Relaxed surfaces of Sr2Rh12As7 (P-6)

Miller indices refer to the conventional cell with roughly a = 10.1 Å, c = 3.9 Å. A slab's termination, or an adsorbate's site, needn't be the most stable one. Unless it was free, the lattice is the bulk crystal's, which may come from another functional.

A (12-31) slab (35 As, 60 Rh and 10 Sr atoms), relaxed in r2SCAN with the first 32 atoms held:
105
Lattice="10.7258 0 0 -1.7988 12.5571 0 0 0 27.1057" pbc="T T F"
As 0.699 5.692 11.492
Rh 2.021 7.86 11.508
As 4.409 3.575 11.612
Rh 5.532 5.804 11.676
As 8.809 12.528 11.881
As 8.305 3.318 12.716
As 8.927 8.585 12.916
Rh 0.756 10.051 12.97
As 2.034 12.256 12.97
Rh 4.378 8.013 13.055
As 5.716 10.181 13.061
Sr 6.789 0.654 13.334
Rh 8.076 5.79 13.293
Rh -0.194 4.32 13.444
Rh 0.006 7.161 13.388
Rh 3.657 2.185 13.502
Rh 6.011 3.742 13.574
Rh 1.59 0.233 13.683
Rh 9.822 1.597 13.666
Rh 7.936 11.234 13.74
Sr 2.851 5.279 13.752
As 2.124 8.332 14.001
Rh 3.446 10.499 14.016
As 5.834 6.215 14.12
Rh 6.957 8.443 14.185
As 1.308 2.611 14.389
As 9.731 5.957 15.224
As -0.373 11.225 15.424
Rh 3.98 0.133 15.478
As 5.259 2.339 15.478
As 8.94 0.264 15.569
Rh 5.803 10.653 15.564
As 3.638 10.691 7.674
Sr 2.089 7.906 7.96
As 6.255 3.698 8.121
As 9.665 6.94 8.093
As 2.804 4.848 8.163
Rh 1.549 2.76 8.269
Sr 8.851 12.462 8.34
Rh 5.229 0.465 8.475
Rh 7.83 1.942 8.458
Rh 8.331 4.816 8.458
Rh -1.061 9.321 8.648
Rh 1.389 11.005 8.646
Rh 5.751 11.558 8.581
Rh 5.039 8.877 8.658
Rh 5.032 5.949 8.786
Rh 7.429 7.483 8.816
As 9.953 3.03 8.899
As 2.921 0.903 9.029
Rh 0.514 5.282 8.984
Rh 4.199 3.17 9.197
As 7.313 9.864 9.299
As 6.892 0.696 10.225
As 0.558 9.559 10.415
Rh 2.95 5.397 10.549
As 4.258 7.556 10.49
As 7.611 5.991 10.568
Rh -0.882 7.281 10.671
Rh 6.637 3.203 10.784
Sr 3.538 10.559 10.802
Rh 9.114 1.66 10.937
Rh 9.399 4.442 10.943
Rh 0.372 12.1 10.975
Rh 4.516 1.109 11.066
Sr 1.42 2.621 11.213
Rh 9.045 10.163 11.192
Rh 6.607 11.518 11.188
Rh 6.476 8.627 11.273
Rh -1.202 8.46 15.746
Rh 1.452 9.77 15.817
Sr 8.237 3.31 15.883
Rh 1.187 6.966 15.918
Rh 5.142 4.83 16.023
Rh 7.493 6.393 16.099
Rh 0.374 1.358 16.2
Rh 3.011 2.821 16.209
Rh 0.486 4.249 16.181
Sr 4.288 7.942 16.277
Rh 6.672 0.563 16.525
As 3.577 10.997 16.551
Rh 8.355 11.126 16.646
As 7.295 8.889 16.657
As 2.731 5.285 16.867
As 0.538 8.721 17.814
Rh 0.311 11.283 17.812
Rh 5.4 2.786 17.9
Rh 9.075 0.72 18.086
As 6.711 5.056 18.069
As -0.33 2.959 18.2
Rh 6.464 7.513 18.438
Rh 8.978 9.17 18.431
Rh 2.762 9.706 18.387
Rh 2.906 12.514 18.385
As 3.223 1.869 18.509
Rh 2.08 7 18.51
Rh 1.903 3.927 18.593
Rh 4.411 5.536 18.582
Sr 9.74 6.065 18.666
Rh 1.048 1.139 18.822
Rh 8.075 3.226 18.837
As 6.846 1.142 18.916
As 8.928 11.569 19.034
Sr 5.796 10.612 19.104
As 4.186 7.882 19.38

A (12-31) slab (35 As, 60 Rh and 10 Sr atoms), relaxed in r2SCAN with the first 37 atoms held:
105
Lattice="10.7258 0 0 -1.7988 12.5571 0 0 0 27.7359" pbc="T T F"
Rh 9.502 8.43 11.619
Sr 8.214 3.293 11.661
Rh 1.432 9.801 11.715
Rh 5.083 4.824 11.829
Rh 1.232 6.96 11.771
Rh 7.437 6.382 11.9
Rh 3.016 2.873 12.01
Rh 0.521 4.236 11.993
Rh 0.435 1.317 12.066
Sr 4.277 7.919 12.079
Rh 6.671 0.582 12.343
As 3.55 10.972 12.327
As 7.26 8.855 12.447
Rh 8.383 11.083 12.511
As 2.734 5.25 12.716
As 0.431 8.597 13.551
As 2.851 1.307 13.751
Rh 5.406 2.773 13.805
As 6.684 4.979 13.805
Rh 9.028 0.735 13.89
As -0.36 2.904 13.896
Rh 0.202 11.07 14.128
Sr 9.64 5.933 14.169
Rh 2.858 12.441 14.223
Rh 6.509 7.464 14.337
Rh 2.657 9.6 14.279
Rh 8.863 9.021 14.409
Rh 4.441 5.513 14.518
Rh 1.947 6.876 14.501
Rh 1.86 3.956 14.575
Sr 5.703 10.559 14.587
As 6.774 1.054 14.836
Rh 8.097 3.222 14.851
Rh 0.881 1.166 15.02
As 8.686 11.494 14.955
As 4.159 7.89 15.224
As 1.856 11.237 16.059
As 10.519 0.069 7.824
As 8.286 3.474 8.495
Sr 6.808 0.641 8.76
As 9.095 8.84 8.909
As 1.928 12.257 8.914
As 5.65 10.115 9.001
Rh 4.396 8.035 9.125
Sr 2.796 5.226 9.152
Rh 8.101 5.795 9.29
Rh 0.01 7.185 9.275
Rh 0.377 10.085 9.255
Rh 9.726 1.617 9.442
Rh -0.314 4.275 9.395
Rh 1.486 0.285 9.505
Rh 3.664 2.094 9.451
Rh 6.059 3.753 9.478
Rh 7.913 11.226 9.537
As 2.07 8.351 9.739
Rh 3.381 10.562 9.833
As 5.791 6.197 9.884
Rh 7.055 8.455 10.035
As 1.312 2.637 10.126
As 9.768 5.97 11.047
As 5.248 2.289 11.247
As 8.915 0.269 11.349
As -0.313 11.357 11.342
Rh 5.814 10.671 11.391
Rh 3.78 0.036 11.471
Rh 6.829 5.358 16.293
As 8.071 7.608 16.29
Rh -0.271 3.354 16.425
As 1.024 5.573 16.406
As 4.409 4.227 16.463
Rh 3.468 1.097 16.642
Rh 6.04 2.513 16.625
Sr 0.326 8.602 16.721
Rh 4.097 12.245 16.739
Rh 7.981 10.081 16.845
Rh -0.4 11.643 16.901
Rh 3.208 6.641 17.037
Rh 5.841 8.078 17.036
Rh 3.321 9.522 17.017
Sr 8.988 0.616 17.31
As 1.253 1.648 17.441
As 8.23 3.697 17.362
Rh 9.487 5.834 17.36
Rh 2.298 3.885 17.461
As 5.546 10.555 17.697
As 5.107 1.466 18.617
Rh 8.204 8.053 18.742
Rh 4.942 3.973 18.787
Rh 1.156 5.985 18.928
As -1.219 10.338 18.925
As 2.49 8.229 19.034
Rh 7.298 2.519 19.159
Rh 7.55 5.215 19.247
Rh 0.756 0.184 19.26
Rh 2.85 1.922 19.298
As 6.024 7.055 19.301
Rh 4.972 12.404 19.305
Rh 4.762 9.136 19.414
Rh 7.176 10.715 19.377
Sr 1.929 11.325 19.468
Rh 3.837 6.405 19.699
Rh 0.161 8.508 19.656
As 9.659 6.418 19.757
Sr -0.366 3.268 19.864
As 2.769 4.291 19.898

A (0001) slab (21 As, 36 Rh and 6 Sr atoms), relaxed in r2SCAN with the first 21 atoms held:
63
Lattice="9.9876 0 0 -4.9938 8.6495 0 0 0 25.1759" pbc="T T F"
Sr 0 0 11.61
Rh 6.933 1.56 11.61
Rh 2.878 1.866 11.61
As 4.994 2.883 11.61
Rh -0.892 3.404 11.61
As 1.545 3.877 11.61
Rh 5.17 5.224 11.61
As -2.409 5.373 11.61
Rh 2.492 6.175 11.61
Rh -1.6 7.72 11.61
As 0.863 8.049 11.61
As 2.438 0.378 13.566
Rh 4.846 0.685 13.566
As 8.441 1.922 13.566
Rh 0.874 2.388 13.566
Rh 6.972 3.854 13.566
Rh 3.164 4.111 13.566
Sr 0 5.766 13.566
As 4.102 6.349 13.566
Rh -3.363 6.699 13.566
Rh 2.489 8.212 13.566
Sr 0 0 7.413
As 1.521 3.81 7.636
As -2.455 5.427 7.636
As 0.933 8.062 7.636
Rh -0.907 3.568 7.818
Rh 2.357 6.08 7.818
Rh -1.45 7.651 7.818
Rh 6.898 1.571 7.873
Rh 2.905 1.89 7.873
Rh 5.178 5.189 7.873
As 4.994 2.883 8.134
As 2.443 0.33 9.612
As 8.48 1.951 9.612
Rh 0.87 2.376 9.64
Sr 0 5.766 9.642
As 4.058 6.369 9.612
Rh -3.371 6.708 9.64
Rh 2.501 8.215 9.64
Rh 4.869 0.741 9.707
Rh 6.912 3.846 9.707
Rh 3.201 4.063 9.707
Rh 6.989 1.554 15.446
Rh 2.845 1.82 15.446
Rh 5.147 5.276 15.446
As 4.994 2.883 15.512
Sr 0 0 15.57
Rh -0.92 3.436 15.593
As 1.5 3.832 15.616
As -2.425 5.434 15.616
Rh 2.478 6.135 15.593
Rh -1.558 7.728 15.593
As 0.925 8.032 15.616
Rh 4.837 0.982 17.159
Rh 6.718 3.698 17.159
Rh 3.425 3.969 17.159
Rh 0.843 2.225 17.383
Rh -3.488 6.807 17.383
Rh 2.645 8.267 17.383
As 2.535 0.431 17.563
As 8.347 1.98 17.563
As 4.099 6.238 17.563
Sr 0 5.766 17.744

A (21-31) slab (35 As, 60 Rh and 10 Sr atoms), relaxed in r2SCAN with the first 36 atoms held:
105
Lattice="10.7258 0 0 1.7988 12.5571 0 0 0 27.5798" pbc="T T F"
Rh 10.998 12.001 11.631
Sr 2.512 7.265 11.792
As 0.727 0.404 11.901
Rh 4.075 2.207 11.907
Rh 6.62 0.594 12.003
As 2.421 4.145 11.976
As 6.449 11.891 12.21
As 6.317 3.055 12.289
Rh 8.865 10.209 12.305
Rh 4.714 5.023 12.355
Rh 10.204 7.645 12.716
Rh 10.92 4.923 12.94
Rh 1.419 2.373 13.271
Rh 5.643 7.512 13.312
As 4.042 9.493 13.365
As 7.992 8.419 13.692
Rh 3.894 12.019 13.671
As 9.66 12.118 13.796
Sr 7.875 5.279 13.882
Rh 6.284 10.232 13.862
Rh 10.131 0.531 14.065
Rh 7.774 2.084 14.139
Sr 11.812 9.905 14.3
As 10.027 3.044 14.41
Rh 2.65 4.847 14.415
Rh 5.194 3.233 14.511
As 0.995 6.785 14.484
As 3.224 1.974 14.718
Rh 5.641 0.292 14.813
As 4.891 5.694 14.797
Rh 3.289 7.662 14.864
Rh 8.779 10.285 15.224
Rh 9.494 7.562 15.448
Rh 10.719 5.012 15.78
Rh 4.217 10.151 15.82
As 2.616 12.133 15.873
Rh 2.167 1.885 7.962
Rh 5.173 11.799 8.197
As 7.03 4.144 8.451
Rh 8.577 2.243 8.552
As 10.879 3.098 8.63
As 8.504 8.169 8.577
Sr 1.803 12.348 8.639
As 1.837 6.882 8.746
Rh 6.69 6.595 8.766
Sr 3.865 4.479 8.917
Rh 9.198 4.993 8.949
Rh 4.169 7.715 9.135
Rh 6.687 9.576 9.101
Rh 1.806 9.215 9.297
As 4.022 10.129 9.349
As 3.93 1.348 9.438
Rh 9.427 10.309 9.606
As 7.71 0.273 9.7
Rh 6.101 2.348 9.841
Rh 10.388 7.531 9.875
Rh 7.251 11.954 9.858
Rh 0.976 5.008 10.147
Rh 1.572 2.266 10.483
Rh 7.064 4.87 10.831
Rh 4.609 12.273 10.83
As 5.492 6.817 10.892
As 9.425 5.778 11.201
Rh 7.739 7.698 11.234
As 11.043 9.533 11.215
Sr 9.299 2.622 11.336
Rh 5.273 9.408 11.276
Rh 2.614 10.483 11.579
Rh 0.685 2.118 16.134
As 6.55 11.068 16.279
Rh 3.081 0.339 16.386
As 6.43 2.197 16.374
Sr 6.438 7.916 16.406
Rh 8.73 3.183 16.632
Rh 6.35 4.668 16.628
Sr 8.59 0.021 16.817
Rh 3.781 5.86 16.902
Rh 1.2 7.528 16.927
As 1.918 4.327 17.004
As 8.591 5.652 16.995
As 10.243 9.407 16.974
As 3.47 8.377 17.288
Rh 1.887 10.309 17.35
Rh 4.205 2.97 17.389
Rh 5.538 0.387 17.846
Rh 7.973 10.175 18.053
Rh 1.02 0.214 18.313
Rh 9.266 7.648 18.302
As 10.137 2.307 18.51
Rh 10.274 4.853 18.548
As 3.292 1.141 18.747
Rh 1.694 2.9 18.818
As 4.879 4.964 18.841
Rh 7.114 5.911 18.929
Rh 2.326 5.495 19.133
Rh 4.79 7.429 19.051
Rh 10.51 10.162 19.22
Sr 5.063 10.639 19.258
Rh 2.293 8.534 19.405
Sr 7.094 2.734 19.496
As 11.201 6.957 19.522
As 7.097 8.266 19.45
As 8.915 12.027 19.492
Rh 9.337 0.345 19.672
As 1.956 10.989 19.757

A (11-20) slab (21 As, 36 Rh and 6 Sr atoms), relaxed in r2SCAN with the first 24 atoms held:
63
Lattice="3.9104 0 0 0 17.299 0 0 0 29.6948" pbc="T T F"
Rh 0 12.075 12.007
As 0 0.6 12.694
Rh 1.955 6.262 12.704
As 0 4.772 13.376
Rh 1.955 10.6 13.462
Rh 1.955 13.445 13.808
Rh 0 15.739 13.769
Rh 1.955 0.437 14.319
Rh 0 2.474 14.322
As 1.955 8.272 14.269
As 0 11.926 14.416
Rh 0 6.784 14.709
Rh 1.955 4.539 14.995
Rh 0 9.579 15.224
As 1.955 15.376 15.278
As 1.955 2.3 15.933
Rh 0 13.895 15.933
Rh 1.955 7.964 16.676
Sr 0 0 16.824
As 0 5.766 16.824
Sr 1.955 11.533 16.824
Rh 0 3.426 17.001
As 0 9.25 17.688
Rh 1.955 14.911 17.698
As 0 9.256 7.878
Rh 1.955 14.81 7.941
As 0 13.46 8.419
Rh 1.955 1.941 8.675
Rh 0 7.074 8.926
Rh 1.955 4.736 9.046
As 0 3.31 9.06
Rh 1.955 9.118 9.238
As 1.955 16.897 9.214
Rh 0 11.218 9.297
Rh 0 15.473 9.799
Rh 1.955 13.276 10.193
Rh 0 0.92 10.272
As 1.955 6.761 10.279
As 1.955 10.981 10.885
Rh 0 5.238 10.998
Sr 1.955 2.892 11.705
Rh 1.955 16.628 11.677
Sr 0 8.661 11.815
As 0 14.396 11.844
As 0 13.416 18.356
Rh 1.955 2.008 18.456
Rh 1.955 4.844 18.699
Rh 0 7.102 18.752
Rh 0 11.083 19.312
As 1.955 16.944 19.33
As 0 3.264 19.4
Rh 1.955 9.039 19.431
Rh 0 15.437 19.616
Rh 1.955 13.167 19.95
Rh 0 0.914 20.127
As 1.955 6.631 20.343
Rh 0 5.204 20.825
As 1.955 10.982 20.964
Rh 1.955 15.929 21.521
Sr 1.955 2.646 21.787
Sr 0 8.63 21.779
Rh 0 12.167 21.817
As 0 14.561 21.86
